Relaxed structures from a DFT study of one Ir atom on free-standing monolayer 1H-MoSe2 with two neighbouring empty Se columns

They can include metastable forms and reference structures, such as a clean host or a free molecule. Learned potentials proposed many of the starting structures, and made any amorphous part.

A slab (IrMo27Se50, net moment 3 μB), relaxed in r2SCAN+rVV10:
78
Lattice="14.8664 8.5831 0 -14.8664 8.5831 0 0 0 17" pbc="T T F"
Se -2.428 4.454 6.749
Se -9.084 10.042 6.733
Se 0.829 0.599 6.827
Se 0.759 4.149 6.821
Se -5.75 4.337 6.833
Se 4.13 4.334 6.751
Se 7.48 4.357 6.812
Se 2.514 7.119 6.832
Se -7.501 7.219 6.822
Se -4.133 7.246 6.791
Se -0.783 7.201 6.819
Se 5.866 7.213 6.816
Se 9.247 7.249 6.85
Se -10.952 7.251 6.793
Se 0.894 10.023 6.803
Se 4.19 10.038 6.809
Se -5.759 10.08 6.785
Se -2.424 10.064 6.789
Se 7.536 10.076 6.837
Se -4.035 12.937 6.807
Se -0.691 12.914 6.786
Se 2.499 12.932 6.78
Se 5.782 12.926 6.821
Se -2.236 15.773 6.796
Se 10.972 10.108 6.92
Mo 4.302 2.502 8.437
Mo -5.796 8.187 8.444
Mo -7.427 10.996 8.44
Mo -4.082 11.015 8.445
Mo -0.394 16.229 8.43
Mo 2.489 5.168 8.467
Mo -7.435 5.298 8.464
Mo -0.808 5.312 8.502
Mo 5.794 5.296 8.452
Mo 9.172 5.308 8.463
Mo -4.114 5.368 8.465
Mo -12.768 7.673 8.46
Mo 0.872 8.135 8.466
Mo 4.187 8.129 8.465
Mo 10.921 8.127 8.549
Mo -9.198 8.214 8.451
Mo -2.458 8.174 8.457
Mo 7.535 8.162 8.484
Mo -0.753 10.985 8.46
Mo 2.53 10.989 8.462
Mo 5.83 11.005 8.476
Mo 9.183 11.023 8.496
Mo -2.321 13.846 8.456
Mo 0.907 13.884 8.466
Mo 4.095 13.893 8.466
Mo 0.182 2.471 8.564
Mo -2.369 2.778 8.565
Ir 13.364 9.385 9.82
Se 4.142 4.312 10.148
Se 7.471 4.337 10.089
Se -5.759 4.37 10.118
Se 2.518 7.124 10.096
Se -7.497 7.236 10.08
Se -0.789 7.242 10.131
Se 5.848 7.191 10.118
Se 9.189 7.197 10.144
Se -10.936 7.257 10.123
Se -4.15 7.27 10.115
Se 0.892 10.029 10.121
Se 4.179 10.035 10.127
Se -5.767 10.081 10.099
Se -2.435 10.07 10.114
Se 7.513 10.069 10.14
Se -4.043 12.91 10.097
Se -0.696 12.9 10.139
Se 2.495 12.927 10.142
Se 5.779 12.938 10.115
Se 0.805 4.216 10.183
Se -2.481 4.539 10.235
Se -9.09 10.049 10.152
Se 10.954 10.093 10.243
Se 0.968 0.626 10.252
Se -2.306 15.643 10.267

A slab (IrMo27Se50, net moment 3 μB), relaxed in r2SCAN+rVV10:
78
Lattice="14.8664 8.5831 0 -14.8664 8.5831 0 0 0 17" pbc="T T F"
Se -8.995 10.051 6.746
Se -0.881 12.854 6.691
Se 0.885 0.554 6.823
Se 0.779 4.087 6.828
Se 4.108 4.208 6.791
Se -5.775 4.299 6.813
Se -2.419 4.306 6.76
Se 7.486 4.358 6.795
Se -4.107 7.15 6.778
Se -0.774 7.136 6.792
Se 2.514 7.086 6.832
Se -7.424 7.182 6.802
Se 5.827 7.177 6.814
Se 9.223 7.236 6.831
Se -5.723 10.041 6.776
Se -2.454 9.987 6.77
Se 0.893 10.014 6.814
Se 4.13 10.06 6.844
Se 7.471 10.069 6.824
Se 10.962 10.053 6.826
Se -4.078 12.923 6.809
Se -2.171 15.774 6.818
Se -10.851 7.399 6.897
Se 2.423 13.003 6.882
Se 5.702 12.978 6.853
Mo -4.116 5.263 8.45
Mo -5.739 8.132 8.443
Mo -2.448 8.089 8.439
Mo -10.61 10.847 8.449
Mo -0.817 10.929 8.435
Mo -7.338 11.029 8.443
Mo -4.076 10.978 8.44
Mo 0.158 2.304 8.504
Mo -2.22 2.529 8.464
Mo 2.479 5.126 8.465
Mo -0.804 5.235 8.462
Mo 5.808 5.247 8.451
Mo -7.438 5.281 8.469
Mo 9.146 5.3 8.455
Mo 0.863 8.089 8.46
Mo 4.163 8.108 8.473
Mo 7.498 8.15 8.464
Mo 10.961 8.149 8.466
Mo -9.035 8.2 8.46
Mo -12.018 8.99 8.509
Mo 2.472 11.032 8.49
Mo 5.79 11.034 8.486
Mo 9.171 10.983 8.462
Mo 0.575 13.691 8.488
Mo -2.392 13.838 8.477
Mo 4.101 13.979 8.567
Mo -0.396 16.182 8.556
Ir 1.802 15.426 9.625
Se 0.787 4.127 10.125
Se 4.113 4.199 10.115
Se -5.756 4.303 10.106
Se 7.484 4.35 10.105
Se -0.793 7.148 10.112
Se 2.506 7.084 10.098
Se -7.388 7.194 10.108
Se -4.101 7.158 10.106
Se 5.834 7.16 10.113
Se 9.216 7.227 10.089
Se -5.719 10.042 10.104
Se -2.457 9.98 10.1
Se 0.847 10.008 10.109
Se 4.14 10.044 10.126
Se 7.491 10.056 10.117
Se 10.959 10.057 10.102
Se -4.094 12.898 10.107
Se -2.428 4.316 10.155
Se -8.986 10.074 10.152
Se -0.886 12.762 10.194
Se 5.779 12.948 10.153
Se -2.243 15.778 10.157
Se 0.867 0.538 10.309
Se -10.685 7.409 10.277
Se 2.417 13.042 10.274

A slab (IrMo27Se50, net moment 3 μB), relaxed in r2SCAN+rVV10:
78
Lattice="14.8664 8.5831 0 -14.8664 8.5831 0 0 0 17" pbc="T T F"
Se 0.637 0.558 6.702
Se 4.231 4.379 6.849
Se -10.902 7.227 6.816
Se -5.736 4.347 6.921
Se 2.549 7.118 6.935
Se -7.482 7.231 6.928
Se -4.079 7.154 6.92
Se 5.887 7.237 6.883
Se 9.232 7.224 6.911
Se -5.707 10.034 6.889
Se -2.39 9.985 6.895
Se 0.885 9.979 6.91
Se 4.183 10.043 6.895
Se -9.058 10.083 6.891
Se 7.504 10.086 6.9
Se 10.869 10.052 6.94
Se -7.327 12.934 6.895
Se -4.011 12.901 6.89
Se -0.723 12.916 6.87
Se 2.468 12.916 6.875
Se 5.777 12.945 6.901
Se -2.245 15.818 6.921
Se 0.96 4.015 7.048
Se -2.361 4.222 6.972
Se -0.739 7.048 6.951
Mo -12.969 7.611 8.294
Mo 5.901 5.348 8.546
Mo 7.537 8.176 8.549
Mo -7.337 11.015 8.548
Mo -4.036 10.973 8.542
Mo -5.661 13.87 8.541
Mo -2.352 13.865 8.546
Mo 0.871 13.896 8.532
Mo 4.071 13.912 8.52
Mo 4.383 2.629 8.619
Mo -0.721 5.13 8.624
Mo 2.616 5.212 8.603
Mo -7.431 5.307 8.556
Mo -4.059 5.252 8.578
Mo -5.757 8.137 8.559
Mo -2.405 8.082 8.57
Mo 0.899 8.077 8.581
Mo 4.217 8.136 8.559
Mo -9.177 8.194 8.569
Mo 10.889 8.17 8.585
Mo -0.755 10.965 8.553
Mo 2.52 10.977 8.552
Mo 5.821 11.027 8.553
Mo 9.155 11.013 8.565
Mo -0.579 16.517 8.616
Mo 0.949 2.085 8.726
Mo -2.414 2.364 8.66
Ir -11.95 9.6 9.484
Se -5.756 4.346 10.214
Se -0.746 7.097 10.233
Se -7.48 7.222 10.196
Se -4.092 7.17 10.219
Se 2.569 7.155 10.228
Se 5.899 7.236 10.216
Se 9.202 7.198 10.199
Se -11.046 7.301 10.171
Se -5.699 10.047 10.206
Se -2.398 10.01 10.212
Se 0.885 10.008 10.212
Se 4.184 10.053 10.213
Se 7.488 10.081 10.211
Se -7.315 12.936 10.195
Se -4.016 12.892 10.189
Se -0.73 12.915 10.221
Se 2.464 12.932 10.204
Se 5.754 12.964 10.19
Se -0.725 1.258 10.27
Se 0.993 4.129 10.281
Se -2.415 4.271 10.281
Se 4.292 4.412 10.298
Se 10.786 10.048 10.27
Se -8.981 10.089 10.273
Se -2.322 15.708 10.271

A slab (IrMo27Se50, net moment 3 μB), relaxed in r2SCAN+rVV10:
78
Lattice="14.8664 8.5831 0 -14.8664 8.5831 0 0 0 17" pbc="T T F"
Se 0.815 0.497 6.719
Se 4.16 4.399 6.726
Se 0.855 4.112 6.85
Se -5.744 4.335 6.828
Se -2.401 4.35 6.774
Se 2.507 7.148 6.824
Se -10.872 7.17 6.771
Se -4.138 7.207 6.841
Se -0.798 7.165 6.817
Se 5.881 7.224 6.808
Se 9.259 7.21 6.839
Se -2.458 10.041 6.835
Se 0.851 10.012 6.813
Se 4.174 10.033 6.794
Se 7.546 10.06 6.801
Se 10.981 10.067 6.833
Se -7.365 12.908 6.85
Se -0.745 12.918 6.798
Se 2.433 12.903 6.786
Se 5.789 12.9 6.815
Se -2.198 15.789 6.818
Se -7.494 7.22 6.871
Se -9.189 10.06 6.915
Se -5.8 10.069 6.871
Se -4.034 12.914 6.851
Mo -12.693 7.681 8.394
Mo 4.067 13.826 8.448
Mo 0.126 2.296 8.456
Mo -2.209 2.559 8.47
Mo 4.176 2.692 8.55
Mo 2.569 5.233 8.483
Mo -7.43 5.278 8.484
Mo -4.105 5.294 8.481
Mo -0.773 5.258 8.474
Mo 5.841 5.324 8.461
Mo -2.453 8.133 8.488
Mo 0.853 8.116 8.469
Mo 4.185 8.137 8.457
Mo -5.801 8.151 8.514
Mo 7.557 8.166 8.462
Mo 10.97 8.156 8.476
Mo -7.469 11.01 8.515
Mo -4.095 11.002 8.507
Mo -0.781 10.983 8.481
Mo 2.506 10.969 8.461
Mo 5.839 10.976 8.453
Mo 9.198 11.004 8.466
Mo -5.684 13.878 8.49
Mo -2.333 13.871 8.494
Mo 0.842 13.883 8.473
Mo -0.342 16.266 8.469
Mo -9.169 8.094 8.563
Ir -11.616 9.451 9.755
Se 0.849 4.118 10.081
Se -5.742 4.315 10.124
Se 7.484 4.368 10.132
Se -4.115 7.188 10.149
Se -0.782 7.159 10.134
Se 2.515 7.169 10.115
Se 5.88 7.235 10.111
Se 9.247 7.233 10.109
Se 0.867 10.011 10.126
Se 4.18 10.032 10.114
Se 7.536 10.06 10.117
Se 10.977 10.073 10.109
Se -4.033 12.93 10.145
Se 2.448 12.889 10.136
Se 5.773 12.878 10.101
Se -2.194 15.815 10.148
Se -2.393 4.341 10.172
Se 4.198 4.471 10.214
Se -10.865 7.047 10.222
Se -7.452 7.164 10.17
Se -2.436 10.037 10.15
Se -5.788 10.065 10.16
Se -0.725 12.915 10.163
Se 0.79 0.628 10.273
Se -9.196 10.04 10.281

A slab (IrMo27Se50, net moment 3 μB), relaxed in r2SCAN+rVV10:
78
Lattice="14.8664 8.5831 0 -14.8664 8.5831 0 0 0 17" pbc="T T F"
Se -2.47 4.352 6.747
Se -8.954 9.978 6.692
Se 0.812 0.493 6.823
Se -5.78 4.306 6.795
Se 7.484 4.351 6.814
Se -0.771 7.147 6.802
Se 5.826 7.131 6.845
Se -7.417 7.175 6.809
Se -4.098 7.191 6.776
Se 9.209 7.219 6.833
Se -10.84 7.4 6.818
Se -5.686 10.049 6.77
Se -2.402 10.037 6.778
Se 0.901 10.017 6.813
Se 4.148 10.02 6.825
Se 7.475 10.042 6.814
Se 10.906 10.039 6.791
Se -4.057 12.929 6.793
Se -0.784 12.919 6.759
Se 5.726 12.953 6.831
Se 2.417 13.05 6.826
Se -2.194 15.799 6.827
Se 0.754 4.072 6.896
Se 4.129 4.181 6.883
Se 2.513 7.035 6.853
Mo -2.352 2.556 8.45
Mo -4.145 5.298 8.443
Mo -5.733 8.149 8.441
Mo -2.436 8.132 8.443
Mo -7.321 10.996 8.435
Mo -4.044 11.003 8.439
Mo -0.763 10.972 8.45
Mo -0.04 2.267 8.508
Mo -0.847 5.243 8.461
Mo 5.813 5.208 8.49
Mo -7.426 5.272 8.455
Mo 0.882 8.086 8.47
Mo 4.153 8.081 8.487
Mo 7.5 8.135 8.474
Mo -9.052 8.177 8.477
Mo 10.925 8.169 8.464
Mo -10.41 10.819 8.488
Mo 2.506 11.035 8.462
Mo 5.797 11.003 8.465
Mo 9.155 10.991 8.452
Mo -5.7 13.871 8.461
Mo -2.395 13.854 8.461
Mo 0.656 13.979 8.462
Mo 4.067 14.002 8.466
Mo -0.337 16.152 8.502
Mo 2.446 5.148 8.567
Mo -12.082 8.732 8.556
Ir 2.342 2.432 9.628
Se -5.772 4.308 10.105
Se 5.835 7.147 10.126
Se -7.387 7.173 10.107
Se -4.101 7.193 10.104
Se -0.8 7.172 10.109
Se 9.216 7.213 10.098
Se -5.678 10.05 10.1
Se -2.412 10.037 10.107
Se 0.888 10.031 10.107
Se 4.149 10.044 10.117
Se 10.911 10.047 10.115
Se 7.486 10.057 10.114
Se -7.354 12.898 10.11
Se -4.057 12.908 10.112
Se 2.414 13.047 10.101
Se 5.737 12.952 10.089
Se -2.23 15.786 10.123
Se -2.496 4.349 10.152
Se 2.5 7.115 10.154
Se -10.807 7.336 10.156
Se -8.874 10.02 10.193
Se -0.787 12.907 10.155
Se 0.833 0.484 10.308
Se 0.664 4.21 10.277
Se 4.097 4.157 10.274

A slab (IrMo27Se50, net moment 3 μB), relaxed in r2SCAN+rVV10:
78
Lattice="14.8664 8.5831 0 -14.8664 8.5831 0 0 0 17" pbc="T T F"
Se 0.656 0.64 6.721
Se 4.183 4.335 6.795
Se -2.487 4.434 6.774
Se -10.851 7.158 6.778
Se -4.133 7.243 6.833
Se -0.797 7.191 6.835
Se 5.88 7.193 6.843
Se -9.06 10.043 6.798
Se 0.887 9.999 6.844
Se 4.18 10 6.843
Se 7.525 10.044 6.839
Se -5.728 10.079 6.84
Se -2.414 10.06 6.836
Se 10.91 10.068 6.832
Se -4.002 12.938 6.848
Se -0.7 12.923 6.822
Se 2.483 12.897 6.82
Se 5.794 12.874 6.844
Se 0.735 4.117 6.88
Se -5.765 4.34 6.851
Se 7.529 4.351 6.853
Se 2.511 7.085 6.865
Se -7.475 7.206 6.867
Se 9.263 7.222 6.868
Se -2.166 15.82 6.85
Ir 2.323 1.433 8.501
Mo -0.164 2.356 8.499
Mo 4.346 2.526 8.5
Mo -2.435 2.666 8.499
Mo 2.52 5.144 8.499
Mo -7.442 5.273 8.499
Mo -0.846 5.301 8.499
Mo 5.866 5.297 8.499
Mo -4.146 5.359 8.499
Mo -12.504 7.643 8.498
Mo 0.863 8.095 8.499
Mo 4.187 8.093 8.499
Mo -9.168 8.162 8.499
Mo -5.78 8.178 8.499
Mo -2.451 8.158 8.499
Mo 7.549 8.151 8.499
Mo 10.977 8.179 8.499
Mo -7.372 11.01 8.499
Mo -4.051 11.019 8.499
Mo -0.749 10.983 8.499
Mo 2.526 10.962 8.499
Mo 5.839 10.964 8.499
Mo 9.168 11.002 8.499
Mo 4.118 13.812 8.499
Mo -5.656 13.881 8.499
Mo -2.31 13.88 8.499
Mo 0.897 13.881 8.499
Mo -0.276 16.255 8.5
Se 0.735 4.118 10.118
Se -5.765 4.34 10.147
Se 7.529 4.35 10.145
Se 2.511 7.085 10.133
Se -7.475 7.206 10.131
Se 9.263 7.222 10.13
Se -2.167 15.819 10.149
Se 4.183 4.335 10.204
Se -2.487 4.434 10.224
Se -10.851 7.158 10.219
Se -4.134 7.243 10.164
Se -0.797 7.191 10.164
Se 5.88 7.193 10.155
Se -9.06 10.042 10.2
Se 0.887 9.999 10.154
Se 4.181 10 10.155
Se 7.525 10.044 10.159
Se -5.728 10.079 10.158
Se -2.414 10.06 10.162
Se 10.909 10.068 10.166
Se -4.002 12.938 10.15
Se -0.7 12.923 10.176
Se 2.483 12.897 10.178
Se 5.795 12.874 10.154
Se 0.653 0.641 10.279

A slab (IrMo27Se50, net moment 3 μB), relaxed in r2SCAN+rVV10:
78
Lattice="14.8664 8.5831 0 -14.8664 8.5831 0 0 0 17" pbc="T T F"
Se -0.614 1.251 6.625
Se -2.385 4.319 6.648
Se 10.82 10.004 6.631
Se -5.728 4.327 6.699
Se 4.222 4.304 6.688
Se -0.743 7.14 6.72
Se 2.567 7.144 6.722
Se -7.447 7.205 6.734
Se -4.081 7.183 6.724
Se 5.884 7.16 6.724
Se 9.214 7.163 6.721
Se -9.089 10.022 6.671
Se -5.731 10.048 6.744
Se -2.395 10.045 6.731
Se 0.898 10.017 6.726
Se 4.197 10.031 6.717
Se 7.5 10.029 6.698
Se -7.332 12.893 6.734
Se -4.002 12.903 6.748
Se 2.513 12.945 6.7
Se 5.802 12.923 6.721
Se -0.679 12.959 6.724
Se -2.247 15.736 6.723
Se 0.963 4.108 6.85
Se -10.938 7.268 6.781
Ir 2.077 1.431 7.407
Mo -2.321 2.39 8.208
Mo -10.758 10.947 8.239
Mo -4.043 5.24 8.345
Mo 10.906 8.136 8.338
Mo 9.172 10.983 8.324
Mo -0.73 5.225 8.376
Mo 5.886 5.25 8.386
Mo -7.398 5.28 8.364
Mo 2.595 5.251 8.391
Mo -5.752 8.13 8.383
Mo -2.404 8.121 8.376
Mo 0.909 8.093 8.378
Mo 4.218 8.116 8.378
Mo 7.542 8.128 8.369
Mo -9.139 8.153 8.382
Mo -7.41 10.994 8.389
Mo -4.048 10.99 8.396
Mo -0.728 10.998 8.382
Mo 2.541 10.99 8.373
Mo 5.853 10.992 8.365
Mo -5.668 13.848 8.391
Mo -2.325 13.876 8.394
Mo 4.136 13.876 8.391
Mo 0.974 13.983 8.362
Mo -0.43 16.617 8.371
Mo -12.714 7.743 8.55
Mo 0.271 2.33 8.761
Se 10.937 10.059 9.933
Se -2.344 4.203 9.997
Se 4.183 4.205 10.005
Se -5.711 4.301 9.994
Se -4.069 7.145 10.015
Se -0.759 7.139 10.026
Se -7.442 7.19 10.019
Se 2.575 7.16 10.042
Se 5.886 7.169 10.032
Se 9.239 7.202 10.015
Se -9.178 10.033 10.019
Se -5.741 10.037 10.039
Se -2.387 10.034 10.04
Se 0.905 10.015 10.03
Se 4.207 10.039 10.026
Se 7.54 10.043 10.012
Se -7.339 12.894 10.046
Se -4.001 12.912 10.045
Se 2.502 12.939 10.042
Se 5.826 12.903 10.021
Se -0.653 12.973 10.031
Se -2.214 15.847 9.993
Se -10.85 7.178 10.136
Se 0.914 4.302 10.158
Se 0.77 0.455 10.375

A slab (IrMo27Se50, net moment 3 μB), relaxed in r2SCAN+rVV10:
78
Lattice="14.8664 8.5831 0 -14.8664 8.5831 0 0 0 17" pbc="T T F"
Se -2.432 15.683 6.643
Se -0.759 12.845 6.843
Se -5.806 4.332 6.929
Se -2.47 4.319 6.917
Se 7.437 4.306 6.919
Se 2.491 7.143 6.945
Se -7.518 7.186 6.939
Se -4.167 7.18 6.928
Se 5.806 7.16 6.929
Se 9.159 7.199 6.907
Se -5.811 10.024 6.924
Se -2.477 9.996 6.914
Se 0.844 9.98 6.932
Se 4.134 10.014 6.92
Se 7.433 10.039 6.909
Se 10.797 10.069 6.87
Se -4.121 12.851 6.871
Se 2.447 12.888 6.896
Se 5.728 12.913 6.931
Se 2.282 1.349 6.993
Se 0.81 4.253 6.965
Se 4.105 4.277 6.966
Se -0.829 7.124 6.967
Se -10.956 7.207 6.978
Se -9.154 10.021 6.951
Mo -0.347 15.897 8.019
Mo 10.9 8.17 8.495
Mo -2.415 13.819 8.457
Mo 0.819 13.83 8.55
Mo -5.727 13.851 8.542
Mo 4.077 2.372 8.623
Mo -2.552 2.48 8.601
Mo -0.831 5.218 8.634
Mo -7.479 5.271 8.581
Mo -4.154 5.286 8.587
Mo 2.479 5.266 8.626
Mo 5.797 5.254 8.586
Mo -12.666 8.04 8.641
Mo -9.182 8.125 8.605
Mo -5.828 8.127 8.587
Mo -2.503 8.11 8.593
Mo 0.838 8.095 8.603
Mo 4.152 8.117 8.591
Mo 7.482 8.131 8.563
Mo -0.813 10.946 8.565
Mo -7.454 10.983 8.584
Mo -4.125 10.98 8.564
Mo 2.484 10.958 8.585
Mo 5.771 10.986 8.575
Mo 9.09 10.986 8.559
Mo 4.046 13.853 8.587
Mo 0.844 2.476 8.722
Ir -0.829 0.89 9.021
Se -2.033 15.859 9.996
Se -5.811 4.31 10.223
Se 7.48 4.327 10.222
Se -10.916 7.167 10.25
Se -7.502 7.174 10.243
Se 5.836 7.17 10.233
Se 9.232 7.203 10.164
Se -5.79 10.044 10.233
Se -2.479 10.029 10.233
Se 0.831 10.012 10.24
Se 4.142 10.026 10.246
Se 7.447 10.034 10.221
Se 10.768 10.018 10.231
Se -4.056 12.929 10.181
Se -0.806 12.897 10.199
Se 5.732 12.902 10.232
Se -2.512 4.294 10.291
Se 4.146 4.296 10.257
Se -4.172 7.181 10.251
Se -0.841 7.16 10.255
Se 2.506 7.177 10.269
Se -12.466 9.953 10.324
Se -9.115 10.027 10.254
Se 2.432 12.897 10.258
Se 0.829 4.324 10.358

A slab (IrMo27Se50, net moment 3 μB), relaxed in r2SCAN+rVV10:
78
Lattice="14.8664 8.5831 0 -14.8664 8.5831 0 0 0 17" pbc="T T F"
Se 4.141 4.318 6.75
Se -2.409 4.449 6.716
Se -9.076 10.028 6.735
Se 0.824 0.571 6.812
Se 0.762 4.106 6.834
Se -5.751 4.325 6.829
Se 7.485 4.339 6.814
Se 2.526 7.093 6.838
Se -10.948 7.245 6.799
Se -7.498 7.203 6.825
Se -4.129 7.236 6.783
Se -0.769 7.181 6.814
Se 5.879 7.199 6.819
Se 9.248 7.226 6.836
Se -2.415 10.043 6.783
Se 0.907 10.001 6.799
Se 4.205 10.018 6.808
Se -5.754 10.064 6.781
Se 7.559 10.07 6.848
Se -4.031 12.917 6.803
Se -0.684 12.888 6.776
Se 2.521 12.909 6.772
Se 5.79 12.91 6.823
Se -2.268 15.747 6.771
Se 10.965 10.096 6.922
Mo 4.319 2.499 8.444
Mo -5.788 8.173 8.442
Mo -7.417 10.979 8.442
Mo -4.074 10.993 8.44
Mo -2.317 13.83 8.447
Mo -0.417 16.165 8.4
Mo -2.387 2.808 8.537
Mo 2.503 5.136 8.473
Mo -7.429 5.281 8.468
Mo -0.804 5.293 8.5
Mo 5.801 5.282 8.454
Mo -4.12 5.359 8.458
Mo -12.786 7.646 8.453
Mo 0.881 8.114 8.464
Mo 4.2 8.114 8.468
Mo 7.558 8.142 8.483
Mo 10.911 8.107 8.546
Mo -9.189 8.204 8.454
Mo -2.448 8.151 8.451
Mo -0.744 10.964 8.451
Mo 2.544 10.969 8.458
Mo 5.838 10.991 8.478
Mo 9.215 11.028 8.501
Mo -5.688 13.876 8.46
Mo 0.922 13.851 8.451
Mo 4.103 13.88 8.465
Mo 0.166 2.425 8.57
Ir 13.308 9.362 9.609
Se 7.482 4.321 10.088
Se -5.747 4.368 10.123
Se 2.528 7.102 10.095
Se -7.49 7.223 10.08
Se -0.78 7.221 10.129
Se 5.864 7.18 10.118
Se 9.2 7.174 10.148
Se -10.941 7.255 10.115
Se -4.142 7.258 10.111
Se -2.425 10.049 10.105
Se 0.901 10.012 10.116
Se 4.189 10.018 10.129
Se -5.755 10.065 10.098
Se 7.534 10.059 10.131
Se -4.032 12.89 10.09
Se -0.686 12.881 10.128
Se 2.505 12.909 10.136
Se 5.784 12.924 10.118
Se 0.807 4.174 10.176
Se 4.158 4.3 10.159
Se -2.489 4.533 10.234
Se -9.076 10.033 10.157
Se 0.893 0.539 10.264
Se 10.966 10.052 10.284
Se -2.304 15.622 10.279

A slab (IrMo27Se50, net moment 3 μB), relaxed in r2SCAN+rVV10:
78
Lattice="14.8664 8.5831 0 -14.8664 8.5831 0 0 0 17" pbc="T T F"
Se 4.172 4.293 6.734
Se -9.032 10.011 6.749
Se 2.672 12.855 6.716
Se 0.825 4.063 6.798
Se -2.402 4.311 6.771
Se -5.728 4.368 6.799
Se -0.767 7.142 6.822
Se 2.514 7.071 6.824
Se -10.906 7.191 6.834
Se -7.437 7.225 6.838
Se -4.064 7.216 6.807
Se 5.863 7.153 6.781
Se 9.195 7.218 6.803
Se 12.527 7.329 6.769
Se -13.934 9.012 6.812
Se 0.894 10.023 6.828
Se 4.226 9.973 6.784
Se -5.667 10.076 6.819
Se -2.341 10.094 6.847
Se 7.514 10.055 6.783
Se 10.843 10.131 6.775
Se -7.341 12.897 6.813
Se 5.859 12.91 6.815
Se -3.959 12.98 6.836
Se -0.617 13.029 6.921
Mo -2.386 2.457 8.45
Mo 5.824 5.254 8.441
Mo 4.207 8.068 8.442
Mo 7.508 8.142 8.44
Mo 10.843 8.246 8.447
Mo 13.816 8.723 8.4
Mo -10.518 11.075 8.443
Mo 0.253 2.271 8.452
Mo 2.534 5.106 8.453
Mo -0.771 5.197 8.464
Mo -7.375 5.29 8.464
Mo -4.071 5.302 8.457
Mo -2.405 8.143 8.477
Mo 0.883 8.091 8.467
Mo -9.143 8.184 8.473
Mo -5.716 8.164 8.467
Mo 2.605 10.919 8.458
Mo -7.367 10.967 8.454
Mo -0.684 11.048 8.5
Mo 5.86 10.971 8.451
Mo 9.147 11.04 8.452
Mo -4.011 11.058 8.483
Mo 1.262 13.694 8.537
Mo 4.205 13.824 8.5
Mo -5.669 13.886 8.46
Mo -2.365 13.979 8.546
Mo -12.659 7.516 8.57
Ir -0.08 15.427 9.61
Se 0.836 4.064 10.115
Se -2.41 4.298 10.136
Se -5.721 4.359 10.116
Se -0.758 7.13 10.118
Se 2.535 7.068 10.08
Se -7.428 7.222 10.095
Se -4.072 7.202 10.129
Se 5.863 7.15 10.098
Se 9.172 7.23 10.091
Se 0.934 10.006 10.123
Se 4.238 9.951 10.112
Se 7.515 10.042 10.106
Se -5.692 10.072 10.117
Se -2.363 10.078 10.13
Se 10.837 10.132 10.128
Se -7.359 12.903 10.088
Se 5.887 12.881 10.129
Se -4.028 12.964 10.148
Se 4.176 4.29 10.157
Se -10.824 7.196 10.176
Se -9.039 10.035 10.158
Se 2.705 12.745 10.234
Se 12.402 7.362 10.278
Se -13.93 9.086 10.264
Se -0.654 13.055 10.284

A slab (IrMo27Se50, net moment 3 μB), relaxed in r2SCAN+rVV10:
78
Lattice="14.8664 8.5831 0 -14.8664 8.5831 0 0 0 17" pbc="T T F"
Se 0.612 0.487 6.646
Se -5.774 4.351 6.844
Se -2.453 4.388 6.757
Se -0.753 7.14 6.849
Se -4.096 7.214 6.84
Se 5.863 7.187 6.847
Se 9.211 7.214 6.833
Se -9.026 10.047 6.83
Se -5.697 10.05 6.838
Se -2.376 10.028 6.838
Se 7.481 10.078 6.831
Se 10.88 10.063 6.797
Se -7.329 12.918 6.847
Se -4.018 12.897 6.826
Se -0.687 12.925 6.831
Se -2.269 15.761 6.799
Se 0.816 4.104 6.851
Se 4.207 4.245 6.883
Se 2.544 7.051 6.89
Se -7.462 7.22 6.885
Se -10.945 7.36 6.894
Se 0.918 9.997 6.863
Se 4.168 10.037 6.861
Se 2.466 12.998 6.861
Se 5.739 12.968 6.881
Mo -0.065 2.231 8.367
Mo -2.374 2.574 8.431
Mo 2.545 5.11 8.546
Mo -0.793 5.209 8.483
Mo -7.432 5.296 8.512
Mo -4.118 5.314 8.489
Mo 5.895 5.286 8.511
Mo -12.713 8.028 8.537
Mo -2.41 8.12 8.503
Mo 0.901 8.069 8.512
Mo 4.194 8.103 8.512
Mo -5.741 8.158 8.508
Mo 7.53 8.167 8.484
Mo 10.919 8.152 8.457
Mo -7.317 11.013 8.51
Mo -4.028 10.99 8.491
Mo -0.728 10.977 8.503
Mo 2.526 11.011 8.519
Mo 5.814 11.016 8.507
Mo 9.15 11.011 8.476
Mo -2.35 13.846 8.477
Mo -5.66 13.877 8.479
Mo 0.845 13.975 8.516
Mo 4.059 13.957 8.53
Mo -0.411 16.258 8.462
Mo -9.102 8.223 8.55
Mo -10.472 11.013 8.632
Ir 2.279 1.861 9.374
Se 0.834 4.026 10.147
Se -5.752 4.326 10.142
Se 9.234 7.226 10.11
Se 7.509 10.071 10.146
Se 10.914 10.056 10.109
Se -4.015 12.911 10.137
Se -2.28 15.768 10.122
Se -2.438 4.331 10.177
Se 4.274 4.332 10.245
Se -0.759 7.119 10.153
Se 2.543 7.08 10.158
Se -7.425 7.203 10.16
Se -4.088 7.196 10.162
Se 5.892 7.204 10.156
Se -10.915 7.344 10.177
Se -2.383 10.032 10.158
Se 0.905 10 10.161
Se 4.178 10.036 10.164
Se -5.673 10.057 10.166
Se -7.297 12.937 10.152
Se -0.712 12.929 10.165
Se 2.46 12.987 10.193
Se 5.752 12.954 10.154
Se -8.929 10.05 10.276
Se 0.3 0.568 10.354
